Relaxed structures from a DFT study of interstitial O at the coincidence interface of Al3Sc(111) with Si-terminated 3C-SiC(111)

They can include metastable forms and reference structures, such as a clean host or a free molecule. Learned potentials proposed many of the starting structures, and made any amorphous part.

A slab (Al72C52OSc24Si52, net moment 1 μB), relaxed in r2SCAN with the first 42 atoms held:
201
Lattice="11.5584 0 0 -5.7792 10.0099 0 0 0 35.03" pbc="T T F"
Si 0.038 0.011 13.966
Si 3.166 0.738 13.956
Si 6.247 1.494 13.966
Si 9.35 2.297 14.007
Si 0.934 3.042 13.97
Si 4.047 3.822 13.999
Si 7.133 4.646 13.97
Si -1.353 5.386 13.966
Si 1.764 6.127 13.999
Si 4.901 6.952 13.999
Si -3.546 7.731 13.956
Si -0.467 8.432 13.956
Si 2.645 9.213 13.97
C 1.39 1.29 14.541
C 4.519 2.018 14.539
C -3.136 5.917 14.541
C -0.034 6.62 14.539
C 6.227 8.263 14.539
C -2.209 8.97 14.476
C 0.899 9.693 14.541
C 9.83 0.523 14.655
C 7.574 2.768 14.655
C -0.912 3.6 14.655
C 2.263 4.312 14.652
C 5.369 5.163 14.652
C 3.079 7.427 14.652
Al 4.756 1.57 16.538
Al -0.542 6.639 16.538
Al 6.497 8.692 16.538
Al 1.865 1.313 16.568
Al 10.68 1.352 16.554
Al 7.867 1.618 16.554
Al -2.055 3.921 16.554
Sc 6.381 3.928 16.563
Sc 0.688 4.052 16.563
Al -3.393 6.317 16.568
Sc 3.642 8.921 16.563
Al 0.681 9.271 16.568
Al 3.391 4.073 16.657
Al 5.011 6.259 16.657
Al 2.309 6.569 16.657
Sc -2.209 8.97 16.673
O 6.24 5.977 5.344
Si 3.127 0.756 6.506
Si 6.222 1.539 6.462
Si 9.333 2.34 6.46
Si 0.891 3.068 6.506
Si 6.944 4.854 6.512
Si -1.336 5.382 6.494
Si 1.81 6.127 6.473
Si 5.146 6.727 6.513
Si -3.51 7.711 6.485
Si -0.424 8.458 6.486
Si 2.721 9.213 6.45
Si 5.792 9.984 6.491
Si 4.003 3.828 6.589
C 7.518 2.912 6.946
C 9.79 0.521 7.045
C 3.235 7.377 6.951
C 0.928 9.736 7.04
C 1.34 1.268 7.071
C 4.452 2.029 7.089
C -0.887 3.592 7.077
C 2.219 4.343 7.098
C -3.115 5.912 7.08
C 0.026 6.66 7.059
C 6.262 8.185 7.075
C -2.188 8.986 7.078
C 5.266 5.042 7.331
Si 9.795 0.512 8.95
Si 7.55 2.844 8.924
Si 3.17 7.412 8.927
Si 0.916 9.739 8.944
Si 1.344 1.275 8.975
Si 4.459 2.03 8.991
Si -0.886 3.587 8.976
Si 2.224 4.354 8.999
Si -3.105 5.895 8.984
Si 0.021 6.661 8.961
Si 6.246 8.2 8.98
Si -2.2 8.973 8.972
Si 5.315 5.087 9.132
C 8.018 1.033 9.537
C 1.381 7.937 9.54
C 4.92 0.236 9.57
C -0.437 1.794 9.574
C 2.677 2.558 9.588
C 5.792 3.294 9.628
C 8.889 4.094 9.57
C 0.447 4.869 9.586
C 3.545 5.636 9.636
C 6.674 6.399 9.616
C -1.763 7.172 9.566
C 4.468 8.718 9.562
C -3.984 9.487 9.569
Si 4.917 0.23 11.463
Si 8.023 1.022 11.455
Si -0.436 1.791 11.471
Si 2.686 2.554 11.483
Si 5.8 3.292 11.505
Si 8.894 4.085 11.472
Si 0.44 4.871 11.481
Si 3.553 5.641 11.514
Si 6.682 6.414 11.498
Si -1.771 7.173 11.461
Si 1.359 7.937 11.458
Si 4.469 8.723 11.467
Si -3.98 9.494 11.464
C -0.418 8.441 12.045
C 0.017 0.01 12.065
C 3.139 0.765 12.053
C 6.261 1.504 12.078
C 9.348 2.298 12.096
C 0.891 3.083 12.083
C 4.021 3.841 12.104
C 7.117 4.588 12.09
C -1.345 5.367 12.068
C 1.783 6.142 12.106
C 4.893 6.925 12.103
C -3.55 7.693 12.06
C 2.701 9.232 12.069
Al 0.628 2.307 18.894
Sc 3.477 2.301 18.897
Al 6.431 2.31 18.888
Sc 9.351 2.297 18.924
Al 7.925 4.748 18.894
Al -0.738 4.821 18.887
Sc 6.506 7.219 18.896
Sc 0.731 7.383 18.896
Al 2.163 9.848 18.893
Al 5.023 9.772 18.887
Al 2.08 4.807 18.961
Al 5.036 4.755 18.961
Al -2.154 7.299 18.951
Al 3.601 7.341 18.961
Al -3.682 9.76 18.951
Al -0.785 9.853 18.951
Sc 0.668 0.624 21.25
Sc 6.466 0.645 21.25
Sc -2.194 5.625 21.25
Al 3.559 0.628 21.293
Al 9.355 0.623 21.282
Al -0.757 3.137 21.283
Al 2.108 3.135 21.282
Al 5.006 3.127 21.29
Al 7.902 3.132 21.282
Al 0.686 5.648 21.291
Sc 3.574 5.634 21.268
Al 6.47 5.614 21.282
Al -3.642 8.125 21.293
Al -0.754 8.15 21.293
Al 5.03 8.128 21.292
Al 2.142 8.153 21.282
Al -0.763 1.461 23.643
Al 2.123 1.459 23.647
Al 5.019 1.464 23.647
Al 7.907 1.466 23.642
Al -2.201 3.966 23.643
Al 3.573 3.965 23.645
Al -3.644 6.467 23.648
Al -0.759 6.469 23.646
Al 2.129 6.471 23.646
Al 5.022 6.468 23.645
Al -5.094 8.97 23.646
Al 0.684 8.978 23.646
Sc 0.684 3.965 23.654
Sc 6.466 3.966 23.654
Sc -2.204 8.971 23.663
Sc 3.574 8.973 23.655
Sc 3.575 2.298 25.976
Sc 9.354 2.298 25.978
Sc 0.685 7.304 25.976
Sc 6.465 7.303 25.977
Al 0.685 2.327 26.053
Al 6.464 2.325 26.05
Al -0.735 4.787 26.05
Al 2.105 4.786 26.052
Al 5.045 4.786 26.051
Al 7.885 4.787 26.053
Al -2.204 7.331 26.054
Al 3.575 7.333 26.052
Al -3.625 9.791 26.054
Al -0.783 9.793 26.054
Al 2.155 9.791 26.052
Al 4.996 9.792 26.05
Sc 0.685 0.63 28.338
Sc 6.466 0.631 28.338
Sc -2.203 5.634 28.338
Sc 3.576 5.635 28.336
Al 3.576 0.604 28.503
Al 9.356 0.603 28.503
Al -0.735 3.145 28.502
Al 2.109 3.146 28.501
Al 5.043 3.146 28.5
Al 7.887 3.147 28.502
Al 0.689 5.609 28.502
Al 6.467 5.611 28.504
Al -3.625 8.149 28.501
Al 2.152 8.149 28.502
Al -0.781 8.152 28.5
Al 4.997 8.151 28.5

A slab (Al72C52OSc24Si52, net moment 3 μB), relaxed in r2SCAN with the first 42 atoms held:
201
Lattice="11.5584 0 0 -5.7792 10.0099 0 0 0 35.03" pbc="T T F"
Si 0.038 0.011 13.966
Si 3.166 0.738 13.956
Si 6.247 1.494 13.966
Si 9.35 2.297 14.007
Si 0.934 3.042 13.97
Si 4.047 3.822 13.999
Si 7.133 4.646 13.97
Si -1.353 5.386 13.966
Si 1.764 6.127 13.999
Si 4.901 6.952 13.999
Si -3.546 7.731 13.956
Si -0.467 8.432 13.956
Si 2.645 9.213 13.97
C 1.39 1.29 14.541
C 4.519 2.018 14.539
C -3.136 5.917 14.541
C -0.034 6.62 14.539
C 6.227 8.263 14.539
C -2.209 8.97 14.476
C 0.899 9.693 14.541
C 9.83 0.523 14.655
C 7.574 2.768 14.655
C -0.912 3.6 14.655
C 2.263 4.312 14.652
C 5.369 5.163 14.652
C 3.079 7.427 14.652
Al 4.756 1.57 16.538
Al -0.542 6.639 16.538
Al 6.497 8.692 16.538
Al 1.865 1.313 16.568
Al 10.68 1.352 16.554
Al 7.867 1.618 16.554
Al -2.055 3.921 16.554
Sc 6.381 3.928 16.563
Sc 0.688 4.052 16.563
Al -3.393 6.317 16.568
Sc 3.642 8.921 16.563
Al 0.681 9.271 16.568
Al 3.391 4.073 16.657
Al 5.011 6.259 16.657
Al 2.309 6.569 16.657
Sc -2.209 8.97 16.673
O 4.088 3.864 4.793
Si 4.015 3.82 6.336
Si 0.02 0.002 6.494
Si 3.134 0.771 6.497
Si 6.201 1.52 6.494
Si 9.365 2.297 6.497
Si 0.93 3.084 6.499
Si -1.303 5.367 6.495
Si 1.803 6.125 6.489
Si 4.911 6.912 6.498
Si -3.547 7.702 6.496
Si -0.434 8.45 6.498
Si 2.684 9.227 6.492
Si 7.1 4.606 6.812
C 7.561 2.821 7.042
C -3.111 5.875 7.048
C 9.794 0.506 7.082
C 1.352 1.283 7.07
C 4.455 2.045 7.086
C -0.871 3.581 7.073
C 2.255 4.351 7.081
C 5.356 5.12 7.085
C 0.013 6.659 7.074
C 3.135 7.425 7.066
C 6.239 8.21 7.07
C -2.213 8.969 7.071
C 0.904 9.735 7.07
Si 9.802 0.503 8.979
Si 1.352 1.282 8.971
Si 4.453 2.035 8.968
Si 7.564 2.805 8.999
Si -0.869 3.583 8.977
Si 2.238 4.351 8.963
Si 5.34 5.122 9.001
Si -3.103 5.89 9.003
Si 0.018 6.658 8.972
Si 3.133 7.428 8.969
Si 6.239 8.209 8.974
Si -2.211 8.976 8.969
Si 0.901 9.732 8.971
C 4.908 0.239 9.572
C 8.021 1.012 9.574
C -0.431 1.793 9.581
C 2.681 2.562 9.584
C 5.788 3.318 9.591
C 8.901 4.086 9.584
C 0.459 4.867 9.583
C 3.571 5.635 9.589
C 6.676 6.405 9.591
C -1.769 7.169 9.565
C 1.358 7.938 9.578
C 4.463 8.715 9.58
C -3.988 9.491 9.57
Si 4.909 0.233 11.463
Si 8.022 1.014 11.477
Si -0.432 1.792 11.476
Si 2.688 2.557 11.476
Si 5.792 3.308 11.485
Si 8.902 4.086 11.483
Si 0.448 4.869 11.477
Si 3.571 5.634 11.489
Si 6.677 6.412 11.486
Si -1.776 7.172 11.466
Si 1.348 7.935 11.475
Si 4.471 8.722 11.477
Si -3.982 9.495 11.464
C 0.017 0.01 12.069
C 3.135 0.768 12.054
C 6.256 1.512 12.07
C 9.349 2.296 12.101
C 0.894 3.083 12.084
C 4.022 3.842 12.099
C 7.118 4.591 12.084
C -1.341 5.368 12.069
C 1.794 6.138 12.097
C 4.896 6.922 12.099
C -3.554 7.691 12.055
C -0.426 8.442 12.052
C 2.7 9.228 12.08
Al 0.628 2.307 18.894
Sc 3.477 2.301 18.897
Al 6.431 2.31 18.889
Sc 9.351 2.297 18.924
Al 7.925 4.748 18.894
Al -0.737 4.821 18.887
Sc 6.506 7.219 18.896
Sc 0.731 7.384 18.896
Al 2.163 9.848 18.893
Al 5.023 9.772 18.888
Al 2.08 4.807 18.961
Al 5.036 4.755 18.961
Al -2.154 7.3 18.951
Al 3.601 7.341 18.961
Al -3.682 9.76 18.951
Al -0.785 9.853 18.951
Sc -2.194 5.625 21.25
Sc 0.668 0.624 21.25
Al 3.559 0.628 21.293
Sc 6.466 0.645 21.25
Al 9.355 0.623 21.282
Al -0.757 3.137 21.283
Al 2.107 3.135 21.282
Al 5.006 3.127 21.29
Al 7.902 3.132 21.282
Al 0.686 5.648 21.291
Sc 3.573 5.634 21.268
Al 6.47 5.614 21.282
Al -3.642 8.125 21.293
Al 5.03 8.128 21.292
Al -0.754 8.15 21.293
Al 2.142 8.153 21.282
Al -0.763 1.461 23.643
Al 2.123 1.459 23.647
Al 5.019 1.465 23.647
Al 7.907 1.467 23.642
Al -2.201 3.966 23.643
Al 3.573 3.965 23.645
Al -3.644 6.467 23.648
Al -0.759 6.469 23.646
Al 2.129 6.471 23.646
Al 5.022 6.468 23.645
Al -5.094 8.97 23.646
Al 0.684 8.978 23.647
Sc 0.684 3.965 23.655
Sc 6.466 3.966 23.654
Sc -2.205 8.972 23.663
Sc 3.574 8.973 23.655
Sc 3.575 2.298 25.976
Sc 9.354 2.298 25.978
Sc 0.685 7.304 25.976
Sc 6.465 7.303 25.977
Al 0.685 2.327 26.053
Al 6.464 2.325 26.05
Al -0.735 4.787 26.05
Al 2.105 4.786 26.052
Al 5.045 4.786 26.051
Al 7.885 4.787 26.053
Al -2.204 7.331 26.055
Al 3.575 7.333 26.052
Al -3.625 9.791 26.054
Al -0.783 9.793 26.054
Al 2.155 9.791 26.053
Al 4.996 9.792 26.051
Sc 0.685 0.631 28.339
Sc 6.466 0.631 28.338
Sc -2.203 5.634 28.338
Sc 3.576 5.635 28.336
Al 3.577 0.605 28.503
Al 9.356 0.603 28.503
Al -0.735 3.145 28.502
Al 2.109 3.146 28.501
Al 5.043 3.146 28.5
Al 7.887 3.147 28.502
Al 0.689 5.609 28.502
Al 6.467 5.611 28.504
Al -3.625 8.149 28.502
Al 2.152 8.149 28.502
Al -0.781 8.152 28.5
Al 4.997 8.151 28.5

A slab (Al72C52OSc24Si52, net moment 12.8 μB), relaxed in r2SCAN with the first 42 atoms held:
201
Lattice="11.5584 0 0 -5.7792 10.0099 0 0 0 35.03" pbc="T T F"
Si 0.038 0.011 13.966
Si 3.166 0.738 13.956
Si 6.247 1.494 13.966
Si 9.35 2.297 14.007
Si 0.934 3.042 13.97
Si 4.047 3.822 13.999
Si 7.133 4.646 13.97
Si -1.353 5.386 13.966
Si 1.764 6.127 13.999
Si 4.901 6.952 13.999
Si -3.546 7.731 13.956
Si -0.467 8.432 13.956
Si 2.645 9.213 13.97
C 1.39 1.29 14.541
C 4.519 2.018 14.539
C -3.136 5.917 14.541
C -0.034 6.62 14.539
C 6.227 8.263 14.539
C -2.209 8.97 14.476
C 0.899 9.693 14.541
C 9.83 0.523 14.655
C 7.574 2.768 14.655
C -0.912 3.6 14.655
C 2.263 4.312 14.652
C 5.369 5.163 14.652
C 3.079 7.427 14.652
Al 4.756 1.57 16.538
Al -0.542 6.639 16.538
Al 6.497 8.692 16.538
Al 1.865 1.313 16.568
Al 10.68 1.352 16.554
Al 7.867 1.618 16.554
Al -2.055 3.921 16.554
Sc 6.381 3.928 16.563
Sc 0.688 4.052 16.563
Al -3.393 6.317 16.568
Sc 3.642 8.921 16.563
Al 0.681 9.271 16.568
Al 3.391 4.073 16.657
Al 5.011 6.259 16.657
Al 2.309 6.569 16.657
Sc -2.209 8.97 16.673
Si 3.125 0.759 6.491
Si 6.237 1.525 6.494
Si 9.35 2.297 6.495
Si 0.902 3.071 6.495
Si 4.013 3.838 6.494
Si 7.124 4.604 6.495
Si -1.321 5.379 6.494
Si 1.794 6.149 6.494
Si 4.905 6.915 6.494
Si -3.543 7.685 6.491
Si -0.428 8.457 6.491
Si 2.685 9.226 6.495
Si -5.763 9.998 6.494
C 9.797 0.501 7.077
C 1.347 1.275 7.076
C 4.458 2.041 7.075
C 7.57 2.808 7.077
C -0.877 3.583 7.077
C 2.236 4.353 7.079
C 5.347 5.118 7.079
C -3.101 5.888 7.076
C 0.015 6.662 7.075
C 3.129 7.43 7.079
C 6.238 8.199 7.075
C -2.209 8.97 7.069
C 0.907 9.739 7.076
Si 9.799 0.501 8.979
Si 1.348 1.276 8.978
Si 4.459 2.039 8.977
Si 7.57 2.806 8.979
Si -0.878 3.584 8.979
Si 2.235 4.355 8.982
Si 5.346 5.117 8.982
Si -3.102 5.888 8.978
Si 0.013 6.662 8.978
Si 3.131 7.429 8.982
Si 6.24 8.2 8.978
Si -2.209 8.97 8.971
Si 0.908 9.738 8.978
C 4.908 0.242 9.569
C 8.024 1.011 9.581
C -0.432 1.792 9.581
C 2.68 2.562 9.582
C 5.791 3.319 9.583
C 8.899 4.088 9.581
C 0.456 4.869 9.583
C 3.571 5.634 9.59
C 6.676 6.398 9.582
C -1.768 7.171 9.569
C 1.356 7.94 9.582
C 4.465 8.714 9.583
C -3.987 9.488 9.569
Si 4.91 0.235 11.464
Si 8.025 1.013 11.477
Si -0.434 1.792 11.477
Si 2.687 2.557 11.479
Si 5.794 3.31 11.48
Si 8.9 4.087 11.477
Si 0.447 4.87 11.48
Si 3.571 5.634 11.489
Si 6.677 6.407 11.479
Si -1.775 7.173 11.464
Si 1.347 7.937 11.479
Si 4.471 8.721 11.48
Si -3.982 9.493 11.464
C 0.017 0.01 12.069
C 3.135 0.768 12.053
C 6.256 1.513 12.069
C 9.35 2.297 12.101
C 0.894 3.084 12.083
C 4.022 3.842 12.098
C 7.117 4.591 12.083
C -1.341 5.369 12.069
C 1.793 6.138 12.098
C 4.896 6.921 12.098
C -3.556 7.689 12.053
C -0.426 8.444 12.053
C 2.701 9.227 12.083
Al 0.627 2.307 18.893
Sc 3.477 2.301 18.898
Al 6.432 2.31 18.888
Sc 9.351 2.298 18.928
Al 7.925 4.748 18.895
Al -0.738 4.822 18.888
Sc 6.506 7.218 18.894
Al -2.154 7.299 18.949
Sc 0.732 7.384 18.894
Al -3.682 9.761 18.948
Al 2.163 9.85 18.891
Al 5.022 9.773 18.887
Al -0.785 9.854 18.948
Al 2.08 4.807 18.961
Al 5.035 4.756 18.96
Al 3.602 7.342 18.962
Sc 0.668 0.626 21.249
Sc 6.466 0.646 21.249
Al 3.558 0.628 21.284
Al 9.355 0.625 21.283
Al -0.758 3.137 21.29
Al 2.108 3.136 21.284
Al 5.006 3.128 21.292
Al 7.903 3.133 21.29
Sc -2.194 5.624 21.251
Al 0.686 5.646 21.289
Sc 3.574 5.633 21.269
Al 6.47 5.613 21.28
Al -3.642 8.126 21.284
Al 5.028 8.129 21.289
Al -0.754 8.151 21.285
Al 2.144 8.155 21.28
Al 2.121 1.459 23.638
Al 5.022 1.465 23.638
Al 3.572 3.97 23.649
Al -3.647 6.472 23.64
Al -0.757 6.473 23.638
Al 2.136 6.47 23.644
Al 5.014 6.467 23.643
Al -5.099 8.975 23.635
Sc -2.205 8.975 23.648
Al 0.689 8.982 23.636
Al -0.769 1.465 23.652
Al 7.912 1.471 23.652
Al -2.201 3.963 23.652
Sc 0.69 3.971 23.665
Sc 6.46 3.974 23.664
Sc 3.574 8.97 23.654
Sc 0.685 7.316 25.947
Sc 6.464 7.316 25.947
Al 0.686 2.316 26.029
Sc 3.575 2.276 25.966
Al 6.462 2.314 26.025
Sc 9.354 2.308 26.036
Al -2.205 7.351 26.039
Al -3.634 9.789 26.029
Al -0.775 9.79 26.03
Al 4.989 9.791 26.049
Al -0.736 4.802 26.05
Al 2.113 4.781 26.091
Al 5.037 4.78 26.092
Al 7.886 4.803 26.052
Al 3.574 7.325 26.068
Al 2.161 9.789 26.052
Sc 0.685 0.637 28.319
Sc 6.467 0.637 28.318
Sc -2.202 5.65 28.325
Al 3.576 0.546 28.435
Sc 3.576 5.604 28.438
Al 0.647 5.679 28.436
Al 6.511 5.681 28.437
Al 9.354 0.592 28.526
Al -0.702 3.171 28.545
Al 7.855 3.172 28.546
Al -3.63 8.157 28.493
Al -0.776 8.159 28.489
Al 2.143 8.162 28.514
Al 5.006 8.164 28.512
Al 2.081 3.097 28.577
Al 5.069 3.096 28.573
O 3.576 3.793 29.354

A slab (Al72C52OSc24Si52, net moment 12.8 μB), relaxed in r2SCAN with the first 42 atoms held:
201
Lattice="11.5584 0 0 -5.7792 10.0099 0 0 0 35.03" pbc="T T F"
Si 0.038 0.011 13.966
Si 3.166 0.738 13.956
Si 6.247 1.494 13.966
Si 9.35 2.297 14.007
Si 0.934 3.042 13.97
Si 4.047 3.822 13.999
Si 7.133 4.646 13.97
Si -1.353 5.386 13.966
Si 1.764 6.127 13.999
Si 4.901 6.952 13.999
Si -3.546 7.731 13.956
Si -0.467 8.432 13.956
Si 2.645 9.213 13.97
C 1.39 1.29 14.541
C 4.519 2.018 14.539
C -3.136 5.917 14.541
C -0.034 6.62 14.539
C 6.227 8.263 14.539
C -2.209 8.97 14.476
C 0.899 9.693 14.541
C 9.83 0.523 14.655
C 7.574 2.768 14.655
C -0.912 3.6 14.655
C 2.263 4.312 14.652
C 5.369 5.163 14.652
C 3.079 7.427 14.652
Al 4.756 1.57 16.538
Al -0.542 6.639 16.538
Al 6.497 8.692 16.538
Al 1.865 1.313 16.568
Al 10.68 1.352 16.554
Al 7.867 1.618 16.554
Al -2.055 3.921 16.554
Sc 6.381 3.928 16.563
Sc 0.688 4.052 16.563
Al -3.393 6.317 16.568
Sc 3.642 8.921 16.563
Al 0.681 9.271 16.568
Al 3.391 4.073 16.657
Al 5.011 6.259 16.657
Al 2.309 6.569 16.657
Sc -2.209 8.97 16.673
Si 3.125 0.759 6.491
Si 6.238 1.525 6.495
Si 9.35 2.297 6.496
Si 0.902 3.071 6.495
Si 4.013 3.837 6.494
Si 7.124 4.604 6.495
Si -1.321 5.378 6.494
Si 1.794 6.148 6.494
Si 4.905 6.915 6.494
Si -3.543 7.685 6.491
Si -0.428 8.457 6.491
Si 2.686 9.226 6.495
Si -5.763 9.997 6.495
C 9.798 0.5 7.078
C 1.347 1.274 7.076
C 4.458 2.04 7.076
C 7.57 2.807 7.078
C -0.876 3.583 7.078
C 2.236 4.353 7.08
C 5.347 5.118 7.08
C -3.101 5.888 7.076
C 0.015 6.661 7.076
C 3.129 7.429 7.08
C 6.238 8.199 7.076
C -2.209 8.97 7.069
C 0.907 9.738 7.076
Si 9.799 0.501 8.98
Si 1.348 1.275 8.979
Si 4.459 2.039 8.978
Si 7.57 2.806 8.98
Si -0.878 3.584 8.98
Si 2.236 4.355 8.983
Si 5.346 5.117 8.982
Si -3.102 5.888 8.979
Si 0.014 6.662 8.978
Si 3.131 7.429 8.983
Si 6.24 8.2 8.978
Si -2.209 8.97 8.971
Si 0.908 9.737 8.979
C 4.908 0.242 9.57
C 8.024 1.01 9.582
C -0.432 1.792 9.582
C 2.68 2.562 9.583
C 5.791 3.319 9.583
C 8.899 4.088 9.582
C 0.456 4.868 9.584
C 3.571 5.633 9.59
C 6.676 6.398 9.583
C -1.768 7.171 9.57
C 1.356 7.94 9.583
C 4.465 8.714 9.583
C -3.987 9.488 9.57
Si 4.91 0.235 11.464
Si 8.025 1.013 11.477
Si -0.434 1.791 11.477
Si 2.688 2.557 11.48
Si 5.794 3.31 11.48
Si 8.9 4.087 11.477
Si 0.447 4.87 11.48
Si 3.571 5.634 11.489
Si 6.677 6.407 11.479
Si -1.775 7.173 11.464
Si 1.348 7.937 11.48
Si 4.471 8.721 11.48
Si -3.982 9.493 11.464
C 0.017 0.01 12.069
C 3.135 0.767 12.053
C 6.256 1.513 12.069
C 9.35 2.297 12.102
C 0.894 3.083 12.083
C 4.023 3.842 12.098
C 7.117 4.591 12.083
C -1.341 5.368 12.069
C 1.793 6.138 12.098
C 4.896 6.921 12.098
C -3.556 7.689 12.053
C -0.426 8.444 12.053
C 2.701 9.227 12.083
Al 0.628 2.307 18.893
Sc 3.478 2.3 18.895
Al 6.431 2.311 18.888
Sc 9.351 2.297 18.924
Al 7.925 4.748 18.891
Al -0.738 4.822 18.884
Sc 6.505 7.22 18.898
Al -2.154 7.3 18.95
Sc 0.732 7.384 18.899
Al -3.682 9.761 18.95
Al 2.163 9.849 18.893
Al 5.022 9.772 18.888
Al -0.784 9.853 18.95
Al 2.08 4.806 18.961
Al 5.036 4.755 18.961
Al 3.602 7.342 18.962
Sc -2.194 5.625 21.247
Sc 0.668 0.622 21.251
Al 3.559 0.63 21.288
Sc 6.468 0.643 21.251
Al 9.355 0.622 21.287
Al -0.757 3.137 21.277
Al 2.106 3.134 21.273
Al 5.008 3.126 21.282
Al 7.901 3.133 21.277
Al 0.687 5.649 21.286
Sc 3.574 5.637 21.274
Al 6.469 5.615 21.277
Al -3.641 8.125 21.292
Al -0.754 8.15 21.293
Al 5.028 8.129 21.301
Al 2.143 8.155 21.291
Al -0.763 1.462 23.645
Al 2.12 1.462 23.639
Al 5.024 1.467 23.639
Al 7.908 1.468 23.645
Al -2.202 3.966 23.638
Sc 0.688 3.963 23.639
Al 3.573 3.962 23.631
Sc 6.463 3.963 23.639
Al -3.643 6.466 23.645
Al -0.758 6.468 23.643
Sc -2.204 8.981 23.649
Al 2.123 6.476 23.661
Al 5.029 6.472 23.66
Al -5.093 8.97 23.659
Al 0.683 8.976 23.66
Sc 3.575 8.974 23.673
Al 0.685 2.338 26.044
Sc 3.575 2.306 25.956
Al 6.466 2.336 26.042
Sc 9.355 2.29 25.983
Al -0.742 4.775 26.023
Al 2.112 4.785 26.033
Al 5.04 4.785 26.031
Al 7.895 4.776 26.024
Al -2.203 7.299 25.956
Sc 0.662 7.3 26.027
Sc 6.493 7.299 26.026
Al -3.611 9.804 26.049
Al 3.577 7.337 26.067
Al -0.796 9.805 26.051
Al 2.144 9.787 26.073
Al 5.009 9.787 26.072
Sc 0.686 0.663 28.337
Sc 6.469 0.663 28.337
Sc 3.577 5.64 28.333
Al 0.736 5.534 28.406
Al 6.419 5.532 28.403
Sc -2.201 5.703 28.355
Al 3.579 0.725 28.504
Al -0.745 3.152 28.524
Al 2.115 3.153 28.493
Al 5.04 3.151 28.495
Al 7.899 3.154 28.523
Al 9.359 0.64 28.552
Al 2.14 8.166 28.571
Al 5.014 8.167 28.568
Al -3.683 8.276 28.555
Al -0.717 8.275 28.556
O -2.201 7.506 29.28
